Relaxed structures: P6/mmm SrPd5(10-10) on Fm-3m Au(110)

4 cells of SrPd5(10-10) on 8 of Au(110), with [1-21-3] along [1-1-1]; the film is strained by +3.2% and −2.1% in the plane and −0.4% along its normal. The learned potential PET-MAD placed the film on the substrate, for up to three pairs of terminations. DFT then relaxed up to 6 Å on each side of the interface, with the rest of the substrate held and the rest of the film rigid, and the same atoms of each slab alone.

The interface (64 Au, 60 Pd and 12 Sr atoms), relaxed in r2SCAN+rVV10:
136
Lattice="5.8147 4.1116 0 -5.8147 12.3348 0 0 0 38.4" pbc="T T F"
Au 1.46 2.052 7.267
Au -1.447 6.164 7.267
Au 1.46 6.164 7.267
Au 4.367 6.164 7.267
Au -4.355 10.276 7.267
Au -1.447 10.276 7.267
Au 1.46 10.276 7.267
Au -1.448 14.387 7.267
Au 0.005 4.108 8.526
Au 2.912 4.108 8.526
Au -2.903 8.22 8.526
Au 0.005 8.22 8.526
Au 2.912 8.22 8.526
Au -5.81 12.331 8.526
Au -2.903 12.331 8.526
Au 0.004 12.331 8.526
Au 1.458 2.055 10.11
Au -1.45 6.166 10.11
Au 1.458 6.166 10.11
Au 4.365 6.166 10.11
Au -4.357 10.278 10.11
Au -1.45 10.278 10.11
Au 1.458 10.278 10.11
Au -1.45 14.389 10.11
Au 0.001 0.001 11.524
Au 0.001 4.112 11.524
Au 2.909 4.112 11.524
Au -2.906 8.224 11.524
Au 0.001 8.224 11.524
Au 2.909 8.224 11.524
Au -2.906 12.336 11.524
Au 0.002 12.336 11.524
Au 1.411 6.163 12.911
Au 4.408 6.158 12.916
Au 1.511 2.027 12.966
Au -1.488 6.175 12.955
Au -4.379 10.286 12.991
Au -1.434 10.291 13.017
Au 1.395 10.291 13.004
Au -1.418 14.401 13.032
Au 0.05 4.045 14.317
Au 2.743 8.172 14.329
Au 3.099 4.164 14.384
Au -2.923 8.244 14.379
Au -2.858 12.33 14.415
Au -0.098 8.21 14.591
Au -5.742 12.311 14.568
Au -0.044 12.462 14.553
Au -1.643 5.911 15.744
Au 1.4 5.995 15.724
Au 4.34 6.294 15.731
Au 1.9 2.202 15.753
Au -4.32 10.286 15.917
Au 1.335 10.417 15.902
Au -1.456 10.365 15.965
Au -1.165 14.829 16.821
Au 0.201 3.92 17.149
Au 2.175 8.182 17.127
Au -2.728 8.214 17.179
Au -2.795 12.483 17.307
Au 0.284 0.721 17.363
Au 0.141 12.2 17.648
Au -0.314 6.743 17.882
Au 3.093 5.535 17.981
Pd -0.26 9.406 18.292
Pd 2.428 2.878 18.443
Pd -4.624 10.507 18.617
Pd -1.743 4.394 18.957
Pd 2.185 10.362 19.026
Pd -1.379 13.699 19.439
Pd -0.07 2.424 19.52
Pd 4.881 3.916 19.534
Pd -2.005 11.099 19.466
Pd 0.904 4.942 19.611
Pd 1.52 7.719 19.705
Pd -2.828 8.705 19.751
Pd -4.007 12.885 19.963
Pd -1.111 6.736 20.406
Pd 0.426 11.948 20.365
Pd 3.316 5.859 20.585
Sr 2.522 3.087 21.737
Pd -0.259 1.06 21.823
Pd -3.291 7.189 21.829
Sr -0.323 9.36 21.758
Sr -4.708 10.425 21.793
Pd -1.856 12.436 21.786
Sr -1.739 4.224 21.935
Pd 1.07 6.266 21.887
Pd 0.365 11.911 23.316
Pd 3.282 5.688 23.357
Pd -1.083 6.803 23.36
Pd -3.971 12.93 23.402
Pd 0.009 2.387 24.137
Pd 5.097 3.929 24.137
Pd 0.736 4.957 24.137
Pd 1.463 7.527 24.137
Pd -2.898 8.555 24.137
Pd 2.19 10.096 24.137
Pd -2.171 11.124 24.137
Pd -1.444 13.694 24.137
Pd 2.553 3.158 24.913
Pd -1.808 4.186 24.913
Pd -0.354 9.325 24.913
Pd -4.715 10.353 24.913
Pd 0.371 3.671 26.445
Sr 3.281 5.729 26.437
Sr -1.08 6.757 26.437
Pd 1.825 8.81 26.445
Pd -2.536 9.838 26.445
Sr 0.373 11.896 26.437
Sr -3.987 12.924 26.437
Pd -1.083 14.978 26.445
Pd 2.554 3.159 27.949
Pd -1.807 4.186 27.949
Pd -0.353 9.326 27.949
Pd -4.714 10.354 27.949
Pd 0.01 2.387 28.76
Pd 5.097 3.926 28.763
Pd 0.736 4.954 28.763
Pd 1.463 7.526 28.76
Pd -2.897 8.554 28.76
Pd 2.19 10.094 28.763
Pd -2.171 11.122 28.763
Pd -1.444 13.694 28.76
Pd 3.281 5.729 29.532
Pd -1.08 6.757 29.532
Pd 0.374 11.897 29.532
Pd -3.987 12.925 29.532
Sr 2.553 3.16 30.942
Sr -1.808 4.188 30.942
Sr -0.354 9.327 30.942
Sr -4.715 10.355 30.942
Pd -0.353 1.102 31.07
Pd 1.101 6.242 31.07
Pd -3.26 7.27 31.07
Pd -1.807 12.409 31.07

The strained slab of P6/mmm SrPd5(10-10) alone (60 Pd and 12 Sr atoms), relaxed in r2SCAN+rVV10:
72
Lattice="5.8147 4.1116 0 -5.8147 12.3348 0 0 0 25.6" pbc="T T F"
Pd 2.556 3.155 6.783
Pd -1.806 4.18 6.784
Pd -0.352 9.322 6.782
Pd -4.713 10.347 6.784
Pd 0.022 2.397 7.326
Pd 5.092 3.908 7.328
Pd 0.729 4.937 7.328
Pd 1.473 7.538 7.327
Pd -2.886 8.565 7.326
Pd 2.184 10.076 7.328
Pd -2.179 11.104 7.328
Pd -1.434 13.705 7.327
Pd 3.283 5.724 7.937
Pd -1.079 6.751 7.945
Pd 0.375 11.891 7.937
Pd -3.986 12.919 7.947
Pd -0.353 1.1 9.613
Sr 2.554 3.157 9.649
Sr -1.805 4.181 9.65
Pd 1.103 6.238 9.613
Pd -3.26 7.267 9.613
Sr -0.352 9.324 9.648
Sr -4.714 10.349 9.65
Pd -1.804 12.406 9.613
Pd 3.283 5.725 11.161
Pd -1.078 6.753 11.157
Pd 0.375 11.892 11.161
Pd -3.986 12.92 11.157
Pd 0.012 2.385 11.922
Pd 5.1 3.926 11.923
Pd 0.739 4.954 11.923
Pd 1.466 7.524 11.922
Pd -2.896 8.552 11.922
Pd 2.193 10.094 11.923
Pd -2.168 11.122 11.923
Pd -1.442 13.692 11.922
Pd 2.555 3.155 12.699
Pd -1.806 4.183 12.699
Pd -0.352 9.323 12.699
Pd -4.713 10.351 12.699
Pd 0.374 3.668 14.231
Sr 3.283 5.726 14.223
Sr -1.078 6.754 14.223
Pd 1.827 8.808 14.231
Pd -2.534 9.836 14.231
Sr 0.376 11.894 14.223
Sr -3.985 12.922 14.223
Pd -1.08 14.975 14.231
Pd 2.557 3.156 15.735
Pd -1.804 4.184 15.735
Pd -0.351 9.324 15.735
Pd -4.712 10.351 15.735
Pd 0.012 2.384 16.545
Pd 5.1 3.924 16.548
Pd 0.739 4.952 16.548
Pd 1.466 7.524 16.545
Pd -2.895 8.552 16.545
Pd 2.192 10.091 16.548
Pd -2.169 11.119 16.548
Pd -1.441 13.691 16.545
Pd 3.284 5.727 17.317
Pd -1.077 6.755 17.317
Pd 0.377 11.894 17.317
Pd -3.984 12.922 17.317
Sr 2.556 3.157 18.727
Sr -1.805 4.185 18.727
Sr -0.351 9.325 18.727
Sr -4.713 10.353 18.727
Pd -0.35 1.1 18.856
Pd 1.103 6.239 18.856
Pd -3.258 7.267 18.856
Pd -1.804 12.407 18.856

The interface (64 Au, 60 Pd and 12 Sr atoms), relaxed in r2SCAN+rVV10:
136
Lattice="5.8147 4.1116 0 -5.8147 12.3348 0 0 0 38.4" pbc="T T F"
Au 1.46 2.052 7.039
Au -1.447 6.164 7.039
Au 1.46 6.164 7.039
Au 4.367 6.164 7.039
Au -4.355 10.276 7.039
Au -1.447 10.276 7.039
Au 1.46 10.276 7.039
Au -1.448 14.387 7.039
Au 0.005 4.108 8.297
Au 2.912 4.108 8.297
Au -2.903 8.22 8.297
Au 0.005 8.22 8.297
Au 2.912 8.22 8.297
Au -5.81 12.331 8.297
Au -2.903 12.331 8.297
Au 0.004 12.331 8.297
Au 1.458 2.055 9.881
Au -1.45 6.166 9.881
Au 1.458 6.166 9.881
Au 4.365 6.166 9.881
Au -4.357 10.278 9.881
Au -1.45 10.278 9.881
Au 1.458 10.278 9.881
Au -1.45 14.389 9.881
Au 0.001 0.001 11.296
Au 0.001 4.112 11.296
Au 2.909 4.112 11.296
Au -2.906 8.224 11.296
Au 0.001 8.224 11.296
Au 2.909 8.224 11.296
Au -2.906 12.336 11.296
Au 0.002 12.336 11.296
Au 4.329 6.134 12.747
Au -4.345 10.288 12.679
Au 1.437 2.062 12.762
Au -1.429 6.205 12.764
Au 1.435 6.16 12.811
Au -1.411 10.282 12.771
Au 1.461 10.278 12.785
Au -1.47 14.399 12.767
Au -0.048 4.123 14.138
Au 5.755 4.118 14.145
Au 2.906 8.199 14.097
Au -2.8 8.254 14.149
Au -2.902 12.377 14.208
Au 0.002 12.369 14.183
Au 2.834 4.033 14.267
Au 0.092 8.258 14.361
Au -4.336 10.293 15.402
Au 1.361 1.91 15.699
Au 4.174 6.089 15.662
Au -1.413 6.235 15.733
Au -1.367 10.425 15.667
Au 1.555 10.567 15.707
Au -1.484 14.31 15.721
Au 1.376 6.05 15.88
Au 2.761 8.248 16.838
Au -0.193 3.977 16.939
Au 5.588 4.162 16.995
Au -2.621 8.355 17.046
Au 2.757 3.669 17.345
Au -1.384 12.366 17.587
Au 0.208 9.256 17.688
Au -4.322 10.462 18.01
Pd -0.968 14.867 19.021
Sr -0.649 6.616 19.075
Pd -1.948 10.064 19.098
Sr 3.774 6.019 19.171
Sr -3.792 13.292 19.184
Pd 0.902 3.88 19.294
Pd 2.353 8.918 19.307
Sr 1.028 11.848 19.361
Pd 0.071 9.27 20.707
Pd -4.233 10.513 20.729
Pd 3.041 3.344 20.851
Pd -1.32 4.321 20.895
Pd 5.563 4.061 21.378
Pd -2.446 8.672 21.449
Pd -1.645 11.232 21.477
Pd -0.966 13.806 21.473
Pd 0.498 2.513 21.563
Pd 1.208 5.088 21.607
Pd 1.957 7.632 21.586
Pd 2.622 10.207 21.604
Pd 3.772 5.823 22.33
Pd -0.62 6.892 22.297
Pd -3.506 13.005 22.271
Pd 0.855 12.069 22.379
Pd 0.131 1.178 23.818
Pd -2.769 7.43 23.842
Sr 0.104 9.458 23.822
Sr -4.231 10.494 23.834
Pd -1.343 12.535 23.826
Sr 3.047 3.256 23.855
Sr -1.327 4.309 23.88
Pd 1.577 6.372 23.862
Pd 3.76 5.853 25.358
Pd -0.601 6.881 25.358
Pd 0.853 12.02 25.358
Pd -3.508 13.048 25.358
Pd 0.49 2.512 26.134
Pd 5.578 4.054 26.135
Pd 1.217 5.082 26.135
Pd 1.943 7.652 26.134
Pd -2.418 8.68 26.134
Pd 2.67 10.221 26.135
Pd -1.691 11.249 26.135
Pd -0.964 13.819 26.134
Pd 3.034 3.282 26.901
Pd -1.327 4.31 26.901
Pd 0.126 9.449 26.901
Pd -4.235 10.477 26.901
Pd 0.853 3.796 28.443
Sr 3.753 5.855 28.419
Sr -0.608 6.882 28.419
Pd 2.307 8.936 28.443
Pd -2.054 9.964 28.443
Sr 0.846 12.022 28.419
Sr -3.515 13.05 28.419
Pd -0.6 15.103 28.443
Pd 3.037 3.281 30.114
Pd -1.324 4.309 30.114
Pd 0.13 9.449 30.114
Pd -4.231 10.477 30.114
Pd 0.485 2.497 30.752
Pd 5.588 4.064 30.754
Pd 1.227 5.092 30.754
Pd 1.939 7.637 30.752
Pd -2.422 8.664 30.752
Pd 2.681 10.231 30.754
Pd -1.68 11.259 30.754
Pd -0.968 13.804 30.752
Pd 3.762 5.849 31.307
Pd -0.599 6.877 31.307
Pd 0.855 12.016 31.307
Pd -3.506 13.044 31.307

The strained slab of P6/mmm SrPd5(10-10) alone (60 Pd and 12 Sr atoms), relaxed in r2SCAN+rVV10:
72
Lattice="5.8147 4.1116 0 -5.8147 12.3348 0 0 0 25.6" pbc="T T F"
Pd 0.859 3.801 6.749
Pd 2.313 8.941 6.749
Pd -2.048 9.969 6.749
Pd -0.595 15.108 6.749
Sr 3.764 5.857 6.913
Sr -0.597 6.885 6.913
Sr 0.857 12.025 6.913
Sr -3.504 13.052 6.913
Pd 3.039 3.287 8.287
Pd -1.321 4.315 8.287
Pd 0.132 9.454 8.287
Pd -4.229 10.482 8.287
Pd 0.499 2.518 9.066
Pd 5.581 4.057 9.066
Pd 1.22 5.085 9.066
Pd 1.952 7.657 9.066
Pd -2.409 8.685 9.066
Pd 2.673 10.225 9.066
Pd -1.688 11.253 9.066
Pd -0.955 13.825 9.066
Pd 3.767 5.857 9.911
Pd -0.594 6.885 9.911
Pd 0.859 12.025 9.911
Pd -3.502 13.053 9.911
Pd 0.132 1.232 11.384
Sr 3.039 3.288 11.38
Sr -1.322 4.316 11.38
Pd 1.586 6.371 11.384
Pd -2.775 7.399 11.384
Sr 0.132 9.455 11.38
Sr -4.229 10.483 11.38
Pd -1.321 12.538 11.384
Pd 3.766 5.857 12.905
Pd -0.594 6.885 12.905
Pd 0.859 12.024 12.905
Pd -3.502 13.052 12.905
Pd 0.496 2.517 13.681
Pd 5.584 4.058 13.682
Pd 1.223 5.086 13.682
Pd 1.949 7.656 13.681
Pd -2.412 8.684 13.681
Pd 2.676 10.226 13.682
Pd -1.685 11.254 13.682
Pd -0.958 13.824 13.681
Pd 3.04 3.286 14.448
Pd -1.321 4.314 14.448
Pd 0.132 9.454 14.448
Pd -4.229 10.482 14.448
Pd 0.859 3.801 15.99
Sr 3.759 5.859 15.966
Sr -0.602 6.887 15.966
Pd 2.313 8.94 15.99
Pd -2.048 9.968 15.99
Sr 0.852 12.026 15.966
Sr -3.509 13.054 15.966
Pd -0.594 15.108 15.99
Pd 3.043 3.286 17.662
Pd -1.318 4.314 17.662
Pd 0.136 9.453 17.662
Pd -4.225 10.481 17.662
Pd 0.491 2.501 18.299
Pd 5.594 4.068 18.302
Pd 1.233 5.096 18.302
Pd 1.945 7.641 18.299
Pd -2.416 8.669 18.299
Pd 2.687 10.236 18.302
Pd -1.674 11.263 18.302
Pd -0.962 13.808 18.299
Pd 3.768 5.853 18.854
Pd -0.593 6.881 18.854
Pd 0.861 12.021 18.854
Pd -3.5 13.049 18.854
